Relaxed surfaces of Pd16S7 (I-43m)

Miller indices refer to the conventional cell with roughly a = 8.9 Å. A slab's termination, or an adsorbate's site, needn't be the most stable one. Unless it was free, the lattice is the bulk crystal's, which may come from another functional.

A (111) slab with H added as an adsorbate (1 H, 64 Pd and 28 S atoms), relaxed in r2SCAN with the first 48 atoms held:
93
Lattice="12.7087 0 0 6.3544 11.0061 0 0 0 25.4203" pbc="T T F"
Pd 4.846 2.798 6.411
Pd 7.863 2.798 6.411
S 12.709 3.647 6.397
Pd 6.354 5.411 6.411
S 9.513 9.183 6.397
S 15.905 9.183 6.397
Pd 10.606 4.258 6.899
Pd 14.811 4.258 6.899
Pd 8.991 7.056 6.899
Pd 16.427 7.056 6.899
Pd 11.093 10.698 6.899
Pd 14.324 10.698 6.899
Pd 2.606 1.505 7.085
Pd 10.102 1.505 7.085
Pd 6.354 7.996 7.085
S 6.354 1.257 7.258
S 4.266 4.874 7.258
S 8.443 4.874 7.258
Pd 12.709 1.854 7.828
Pd 7.96 10.079 7.828
Pd 17.457 10.079 7.828
Pd 6.354 3.669 8.49
Pd 11.226 6.481 8.591
Pd 14.192 6.481 8.591
Pd 12.709 9.05 8.591
S 0 0 9.248
S 3.16 1.824 9.176
S 9.549 1.824 9.176
S 6.354 7.358 9.176
Pd 6.354 0.636 9.495
Pd 11.131 3.394 9.513
Pd 14.286 3.394 9.513
Pd 3.728 5.185 9.495
Pd 8.981 5.185 9.495
Pd 8.505 7.943 9.513
Pd 16.912 7.943 9.513
Pd 10.083 10.675 9.513
Pd 15.335 10.675 9.513
S 12.709 5.045 9.896
S 10.723 8.484 9.896
S 14.694 8.484 9.896
Pd 4.777 2.758 10.413
Pd 7.932 2.758 10.413
Pd 6.354 5.49 10.413
Pd 12.709 7.337 10.889
Pd 12.709 1.7 11.078
Pd 7.827 10.156 11.078
Pd 17.591 10.156 11.078
S 6.359 0.043 11.678
S 3.219 5.483 11.688
S 9.507 5.494 11.664
S 6.369 3.666 11.868
Pd 4.185 0.612 12.076
Pd 8.53 0.628 12.107
Pd 2.625 3.317 12.085
Pd 10.07 3.322 12.105
Pd 12.721 4.334 12.127
Pd 4.801 7.074 12.132
Pd 7.901 7.064 12.104
Pd 10.107 8.85 12.119
Pd 15.275 8.84 12.118
S 1.954 1.125 12.428
S 10.747 1.139 12.466
S 6.35 8.746 12.464
Pd 11.128 6.428 12.967
Pd 14.305 6.409 12.993
Pd 12.693 9.192 12.993
Pd 18.982 10.956 13.524
Pd 4.988 2.874 13.556
Pd 7.88 2.85 13.825
Pd 6.382 5.404 13.85
S 12.703 7.338 14.347
S 12.807 3.756 14.375
S 9.663 9.212 14.365
S 15.673 9.188 14.366
Pd 2.522 1.448 14.648
Pd 10.159 1.482 14.596
Pd 10.568 4.294 14.619
Pd 8.993 7.013 14.611
Pd 6.342 8.05 14.588
Pd 15.042 4.3 14.682
Pd 16.404 7.044 14.705
Pd 11.204 10.904 14.685
Pd 14.159 10.883 14.691
S 8.402 4.859 15.03
S 6.325 1.577 15.165
S 4.468 4.941 15.195
Pd 12.709 1.822 15.499
Pd 7.937 10.081 15.489
Pd 17.378 10.053 15.508
Pd 4.408 2.762 16.143
H 3.001 1.696 16.221
S 19.002 10.956 16.83

A (111) slab with CO added as an adsorbate (1 C, 1 O, 64 Pd and 28 S atoms), relaxed in r2SCAN with the first 44 atoms held:
94
Lattice="12.7087 0 0 6.3544 11.0061 0 0 0 25.4203" pbc="T T F"
S 0 0 6.103
Pd 6.354 3.669 6.988
Pd 12.709 1.852 7.45
Pd 7.958 10.08 7.45
Pd 17.46 10.08 7.45
S 6.354 1.413 7.788
S 4.401 4.797 7.788
S 8.308 4.797 7.788
Pd 2.585 1.493 8.307
Pd 10.123 1.493 8.307
Pd 10.483 4.277 8.261
Pd 14.935 4.277 8.261
Pd 8.946 6.94 8.261
Pd 16.472 6.94 8.261
Pd 6.354 8.021 8.307
Pd 11.172 10.795 8.261
Pd 14.246 10.795 8.261
S 12.709 7.337 8.528
S 12.709 3.777 8.572
S 9.626 9.117 8.572
S 15.792 9.117 8.572
Pd 4.882 2.819 9.248
Pd 7.827 2.819 9.248
Pd 6.354 5.369 9.248
Pd 0 0 9.437
Pd 11.131 6.427 9.913
Pd 14.286 6.427 9.913
Pd 12.709 9.159 9.913
S 1.985 1.146 10.43
S 10.723 1.146 10.43
S 6.354 8.714 10.43
Pd 4.204 0.605 10.813
Pd 8.505 0.605 10.813
Pd 2.626 3.338 10.813
Pd 10.083 3.338 10.813
Pd 12.709 4.305 10.831
Pd 4.777 7.063 10.813
Pd 7.932 7.063 10.813
Pd 10.083 8.854 10.831
Pd 15.335 8.854 10.831
S 6.354 3.669 11.078
S 6.354 0 11.241
S 3.177 5.503 11.241
S 9.532 5.503 11.241
Pd 7.813 10.164 11.829
Pd 12.693 1.687 11.857
Pd 17.594 10.176 11.857
Pd 12.714 7.334 12.035
Pd 4.743 2.688 12.429
Pd 6.398 5.554 12.429
Pd 7.948 2.749 12.49
S 12.718 5.064 13.047
S 10.769 8.458 13.049
S 14.682 8.467 13.047
Pd 6.37 0.616 13.428
Pd 11.152 3.413 13.426
Pd 14.268 3.393 13.413
Pd 3.758 5.168 13.402
Pd 9.006 5.181 13.428
Pd 8.548 7.968 13.426
Pd 16.904 7.959 13.413
Pd 10.082 10.625 13.426
Pd 15.329 10.647 13.426
S 3.123 1.779 13.703
S 6.375 7.412 13.703
S 12.631 0.045 13.772
S 9.553 1.822 13.841
Pd 6.194 3.761 14.31
Pd 14.214 6.468 14.34
Pd 11.245 6.47 14.378
Pd 12.728 9.039 14.378
Pd 7.915 10.105 15.114
Pd 12.724 1.92 15.165
Pd 17.408 10.032 15.165
S 4.489 4.746 15.588
S 6.426 1.062 15.693
S 8.648 4.91 15.693
Pd 2.625 1.503 15.816
Pd 6.365 7.981 15.816
Pd 10.148 1.479 16.036
Pd 10.787 4.232 16.043
Pd 14.997 4.277 15.985
Pd 16.503 6.886 15.985
Pd 14.437 10.555 16.043
Pd 9.025 7.11 16.058
Pd 11.064 10.641 16.058
Pd 7.845 2.808 16.177
Pd 4.942 2.653 16.465
Pd 6.528 5.4 16.465
S 12.915 3.737 16.574
S 15.93 8.959 16.574
S 9.418 9.237 16.607
C 10.629 1.201 17.837
O 10.917 1.034 18.924

A (111) slab with CO added as an adsorbate (1 C, 1 O, 64 Pd and 28 S atoms), relaxed in r2SCAN with the first 48 atoms held:
94
Lattice="12.7087 0 0 6.3544 11.0061 0 0 0 25.4203" pbc="T T F"
Pd 4.846 2.798 6.411
Pd 7.863 2.798 6.411
S 12.709 3.647 6.397
Pd 6.354 5.411 6.411
S 9.513 9.183 6.397
S 15.905 9.183 6.397
Pd 10.606 4.258 6.899
Pd 14.811 4.258 6.899
Pd 8.991 7.056 6.899
Pd 16.427 7.056 6.899
Pd 11.093 10.698 6.899
Pd 14.324 10.698 6.899
Pd 2.606 1.505 7.085
Pd 10.102 1.505 7.085
Pd 6.354 7.996 7.085
S 6.354 1.257 7.258
S 4.266 4.874 7.258
S 8.443 4.874 7.258
Pd 12.709 1.854 7.828
Pd 7.96 10.079 7.828
Pd 17.457 10.079 7.828
Pd 6.354 3.669 8.49
Pd 11.226 6.481 8.591
Pd 14.192 6.481 8.591
Pd 12.709 9.05 8.591
S 0 0 9.248
S 3.16 1.824 9.176
S 9.549 1.824 9.176
S 6.354 7.358 9.176
Pd 6.354 0.636 9.495
Pd 11.131 3.394 9.513
Pd 14.286 3.394 9.513
Pd 3.728 5.185 9.495
Pd 8.981 5.185 9.495
Pd 8.505 7.943 9.513
Pd 16.912 7.943 9.513
Pd 10.083 10.675 9.513
Pd 15.335 10.675 9.513
S 12.709 5.045 9.896
S 10.723 8.484 9.896
S 14.694 8.484 9.896
Pd 4.777 2.758 10.413
Pd 7.932 2.758 10.413
Pd 6.354 5.49 10.413
Pd 12.709 7.337 10.889
Pd 12.709 1.7 11.078
Pd 7.827 10.156 11.078
Pd 17.591 10.156 11.078
S 6.354 0.037 11.672
S 3.184 5.453 11.667
S 9.525 5.453 11.667
S 6.354 3.67 11.882
Pd 4.183 0.612 12.098
Pd 8.525 0.612 12.098
Pd 2.614 3.279 12.097
Pd 10.094 3.28 12.097
Pd 12.708 4.344 12.115
Pd 4.766 7.03 12.099
Pd 7.942 7.03 12.099
Pd 10.109 8.822 12.119
Pd 15.307 8.822 12.119
S 1.952 1.093 12.461
S 10.755 1.093 12.461
S 6.355 8.654 12.544
Pd 11.117 6.408 12.983
Pd 14.299 6.408 12.983
Pd 12.708 9.177 12.977
Pd 12.708 0.009 13.512
Pd 6.354 5.395 13.694
Pd 4.823 2.779 13.756
Pd 7.883 2.779 13.755
S 12.708 7.339 14.341
S 12.708 3.783 14.355
S 9.621 9.092 14.365
S 15.793 9.093 14.365
Pd 2.549 1.454 14.586
Pd 10.158 1.455 14.586
Pd 10.486 4.26 14.657
Pd 14.93 4.259 14.658
Pd 8.941 6.905 14.657
Pd 16.472 6.904 14.657
Pd 11.168 10.775 14.651
Pd 14.247 10.776 14.651
Pd 6.35 7.98 14.78
S 6.352 1.379 15.137
S 4.391 4.753 15.147
S 8.315 4.754 15.145
Pd 12.708 1.869 15.489
Pd 7.958 10.082 15.493
Pd 17.455 10.083 15.493
Pd 6.354 3.618 15.94
C 6.332 7.406 16.572
S 12.707 0.023 16.835
O 6.317 7.056 17.656

A (111) slab with CO added as an adsorbate (1 C, 1 O, 64 Pd and 28 S atoms), relaxed in r2SCAN with the first 44 atoms held:
94
Lattice="12.7087 0 0 6.3544 11.0061 0 0 0 25.4203" pbc="T T F"
S 0 0 6.103
Pd 6.354 3.669 6.988
Pd 12.709 1.852 7.45
Pd 7.958 10.08 7.45
Pd 17.46 10.08 7.45
S 6.354 1.413 7.788
S 4.401 4.797 7.788
S 8.308 4.797 7.788
Pd 2.585 1.493 8.307
Pd 10.123 1.493 8.307
Pd 10.483 4.277 8.261
Pd 14.935 4.277 8.261
Pd 8.946 6.94 8.261
Pd 16.472 6.94 8.261
Pd 6.354 8.021 8.307
Pd 11.172 10.795 8.261
Pd 14.246 10.795 8.261
S 12.709 7.337 8.528
S 12.709 3.777 8.572
S 9.626 9.117 8.572
S 15.792 9.117 8.572
Pd 4.882 2.819 9.248
Pd 7.827 2.819 9.248
Pd 6.354 5.369 9.248
Pd 0 0 9.437
Pd 11.131 6.427 9.913
Pd 14.286 6.427 9.913
Pd 12.709 9.159 9.913
S 1.985 1.146 10.43
S 10.723 1.146 10.43
S 6.354 8.714 10.43
Pd 4.204 0.605 10.813
Pd 8.505 0.605 10.813
Pd 2.626 3.338 10.813
Pd 10.083 3.338 10.813
Pd 12.709 4.305 10.831
Pd 4.777 7.063 10.813
Pd 7.932 7.063 10.813
Pd 10.083 8.854 10.831
Pd 15.335 8.854 10.831
S 6.354 3.669 11.078
S 6.354 0 11.241
S 3.177 5.503 11.241
S 9.532 5.503 11.241
Pd 12.709 1.723 11.807
Pd 7.842 10.145 11.825
Pd 17.575 10.145 11.825
Pd 12.709 7.368 12.07
Pd 4.671 2.755 12.415
Pd 8.038 2.755 12.415
Pd 6.354 5.546 12.513
S 10.694 8.508 13.032
S 14.723 8.508 13.032
S 12.709 5.101 13.06
Pd 11.171 3.418 13.439
Pd 14.246 3.418 13.439
Pd 3.674 5.254 13.449
Pd 9.035 5.254 13.449
Pd 10.102 10.73 13.411
Pd 15.315 10.73 13.411
S 12.709 0.027 13.537
Pd 6.354 0.669 13.459
Pd 8.497 7.922 13.459
Pd 16.921 7.922 13.459
S 3.145 1.877 13.843
S 9.564 1.877 13.843
S 6.354 7.289 13.995
Pd 6.354 3.421 14.205
Pd 11.216 6.539 14.421
Pd 14.201 6.539 14.421
Pd 12.709 8.986 14.457
Pd 7.932 10.155 14.932
Pd 17.486 10.155 14.932
Pd 12.709 1.75 15.099
S 6.354 1.649 15.713
Pd 6.354 5.562 15.701
S 3.995 5.357 15.761
S 8.713 5.357 15.761
Pd 2.763 1.36 15.977
Pd 9.945 1.36 15.977
Pd 10.699 4.201 16.014
Pd 14.718 4.201 16.014
Pd 6.354 8.254 16.026
Pd 11.293 10.744 16.048
Pd 14.124 10.744 16.048
Pd 9.071 7.586 16.112
Pd 16.346 7.586 16.112
Pd 4.709 3.18 16.277
Pd 8 3.18 16.277
C 12.709 9.217 16.479
S 12.709 3.449 16.619
S 9.282 9.831 16.759
S 16.136 9.831 16.759
O 12.709 8.445 17.358

A (111) slab (64 Pd and 28 S atoms), relaxed in r2SCAN with the first 44 atoms held:
92
Lattice="12.7087 0 0 6.3544 11.0061 0 0 0 25.4203" pbc="T T F"
S 0 0 6.103
Pd 6.354 3.669 6.988
Pd 12.709 1.852 7.45
Pd 7.958 10.08 7.45
Pd 17.46 10.08 7.45
S 6.354 1.413 7.788
S 4.401 4.797 7.788
S 8.308 4.797 7.788
Pd 2.585 1.493 8.307
Pd 10.123 1.493 8.307
Pd 10.483 4.277 8.261
Pd 14.935 4.277 8.261
Pd 8.946 6.94 8.261
Pd 16.472 6.94 8.261
Pd 6.354 8.021 8.307
Pd 11.172 10.795 8.261
Pd 14.246 10.795 8.261
S 12.709 7.337 8.528
S 12.709 3.777 8.572
S 9.626 9.117 8.572
S 15.792 9.117 8.572
Pd 4.882 2.819 9.248
Pd 7.827 2.819 9.248
Pd 6.354 5.369 9.248
Pd 0 0 9.437
Pd 11.131 6.427 9.913
Pd 14.286 6.427 9.913
Pd 12.709 9.159 9.913
S 1.985 1.146 10.43
S 10.723 1.146 10.43
S 6.354 8.714 10.43
Pd 4.204 0.605 10.813
Pd 8.505 0.605 10.813
Pd 2.626 3.338 10.813
Pd 10.083 3.338 10.813
Pd 12.709 4.305 10.831
Pd 4.777 7.063 10.813
Pd 7.932 7.063 10.813
Pd 10.083 8.854 10.831
Pd 15.335 8.854 10.831
S 6.354 3.669 11.078
S 6.354 0 11.241
S 3.177 5.503 11.241
S 9.532 5.503 11.241
Pd 12.709 1.721 11.818
Pd 7.83 10.169 11.828
Pd 17.588 10.169 11.828
Pd 12.709 7.351 12.031
Pd 4.767 2.797 12.52
Pd 7.942 2.797 12.52
Pd 6.354 5.449 12.557
S 12.709 5.115 13.046
S 10.736 8.52 13.056
S 14.682 8.52 13.056
Pd 6.354 0.5 13.374
Pd 11.169 3.441 13.417
Pd 14.248 3.441 13.417
Pd 3.665 5.266 13.442
Pd 9.044 5.266 13.442
Pd 8.521 7.985 13.445
Pd 16.897 7.985 13.445
Pd 10.087 10.713 13.414
Pd 15.33 10.713 13.414
S 12.709 0.045 13.618
S 3.129 1.873 13.747
S 9.579 1.873 13.747
S 6.354 7.335 13.843
Pd 11.246 6.573 14.397
Pd 14.172 6.573 14.397
Pd 12.709 9.036 14.415
Pd 6.354 2.777 14.691
Pd 12.709 1.815 15.135
Pd 7.948 10.244 15.069
Pd 17.469 10.244 15.069
Pd 6.354 5.376 15.409
S 4.034 5.329 15.745
S 8.674 5.329 15.745
Pd 2.776 1.637 15.897
Pd 9.933 1.637 15.897
Pd 6.354 8.147 15.895
Pd 11.338 10.987 15.87
Pd 14.079 10.987 15.87
Pd 10.727 4.292 15.991
Pd 14.691 4.292 15.991
Pd 9.174 7.536 16.054
Pd 16.243 7.536 16.054
S 9.586 9.718 16.569
S 15.832 9.718 16.569
Pd 4.736 3.347 16.746
Pd 7.972 3.347 16.746
S 12.709 3.495 16.675
S 6.354 1.709 16.774
